Relaxed surfaces of Ge2Te3 (P-31m)

Miller indices refer to the conventional cell with roughly a = 7.0 Å, c = 7.2 Å. A slab's termination, or an adsorbate's site, needn't be the most stable one. Unless it was free, the lattice is the bulk crystal's, which may come from another functional.

A (0001) slab (8 Ge and 12 Te atoms), relaxed in r2SCAN:
20
Lattice="6.9683 0 0 -3.4842 6.0348 0 0 0 25.3874" pbc="T T F"
Te 4.477 0 7.15
Te 1.245 2.157 7.15
Te -2.239 3.878 7.15
Ge 0 0 7.833
Ge 3.484 2.012 9.036
Ge 0 4.023 9.036
Ge 0 0 10.253
Te 2.487 0 10.936
Te -1.244 2.154 10.936
Te 2.24 3.881 10.936
Te 4.481 0 14.451
Te 1.244 2.154 14.451
Te -2.24 3.881 14.451
Ge 0 0 15.135
Ge 3.484 2.012 16.351
Ge 0 4.023 16.351
Ge 0 0 17.555
Te 2.491 0 18.238
Te -1.245 2.157 18.238
Te 2.239 3.878 18.238

A (10-13) slab (20 Ge and 30 Te atoms), relaxed in r2SCAN:
50
Lattice="6.9683 0 0 3.4842 19.5322 0 0 0 28.4562" pbc="T T F"
Te 8.59 18.401 7.506
Te 4.755 16.116 7.791
Ge 7.21 16.41 8.584
Te 8.273 14.074 8.66
Ge 3.547 17.979 9.242
Te 4.727 12.366 9.416
Te 7.987 10.388 10.182
Te 5.453 19.473 10.283
Ge 3.505 14.641 10.534
Ge 6.832 17.272 10.801
Ge 3.499 10.599 10.85
Te 4.757 8.355 10.998
Ge 6.987 12.939 11.204
Te 9.304 17.524 11.568
Te 1.259 6.776 11.66
Te 5.743 15.512 12.321
Te 4.475 4.793 12.476
Ge 6.973 9.207 12.693
Te 9.263 13.766 12.917
Ge 6.967 5.053 13.107
Ge 3.511 11.491 13.091
Te 1.237 2.801 13.288
Ge 3.496 7.354 13.477
Te 5.996 11.79 13.702
Te 4.722 1.219 13.906
Te 2.247 9.787 14.551
Te 4.457 18.748 14.754
Ge 3.473 3.652 14.979
Te 5.731 8.205 15.168
Ge 6.97 5.953 15.349
Ge 6.942 19.047 15.365
Te 8.157 16.772 15.539
Ge 6.963 1.799 15.764
Te 2.493 6.214 15.98
Te 4.709 15.027 16.135
Te 5.709 4.23 16.796
Te 8.116 13.015 16.888
Ge 3.465 17.599 17.252
Te 2.211 2.651 17.458
Ge 3.469 0.407 17.606
Ge 3.621 13.266 17.655
Ge 6.948 15.898 17.922
Te 5 11.066 18.173
Te 5.95 0.618 18.274
Te 5.725 18.173 19.041
Ge 6.906 12.56 19.214
Te 9.148 16.464 19.796
Ge 3.243 14.129 19.872
Te 5.698 14.422 20.666
Te 8.83 12.138 20.95

A (10-12) slab (16 Ge and 24 Te atoms), relaxed in r2SCAN:
40
Lattice="6.9683 0 0 0 14.1215 0 0 0 29.1404" pbc="T T F"
Te 5.101 0 7.427
Te 1.265 11.91 8.074
Ge 3.72 12.328 8.808
Ge 0.058 13.983 9.21
Te 4.782 10.035 9.253
Te 1.968 1.501 9.996
Te 1.23 8.467 10.282
Ge 3.345 13.532 10.859
Ge 0.012 10.896 11.02
Te 4.491 6.639 11.361
Te 5.818 13.892 11.578
Ge 0.004 6.959 11.986
Ge 3.494 9.332 11.953
Te 1.261 4.771 12.495
Te 2.249 12.045 12.642
Te 4.734 3.318 13.372
Te 5.772 10.415 13.517
Ge 3.475 5.89 14.017
Ge 0.017 8.197 14.056
Te 0.98 1.478 14.537
Te 2.505 8.588 14.604
Ge 3.467 1.868 15.084
Ge 0.009 4.175 15.123
Te 4.68 13.772 15.624
Te 5.718 6.748 15.769
Te 1.235 12.142 16.498
Te 2.223 5.294 16.645
Ge 6.958 0.733 17.188
Ge 3.48 3.106 17.155
Te 4.635 10.295 17.562
Te 5.961 3.426 17.78
Ge 3.472 13.291 18.12
Ge 0.14 10.654 18.281
Te 2.254 1.598 18.858
Te 1.516 8.564 19.145
Te 5.67 0.03 19.888
Ge 3.426 10.204 19.931
Ge 6.733 11.858 20.332
Te 2.22 12.276 21.066
Te 5.351 10.065 21.713
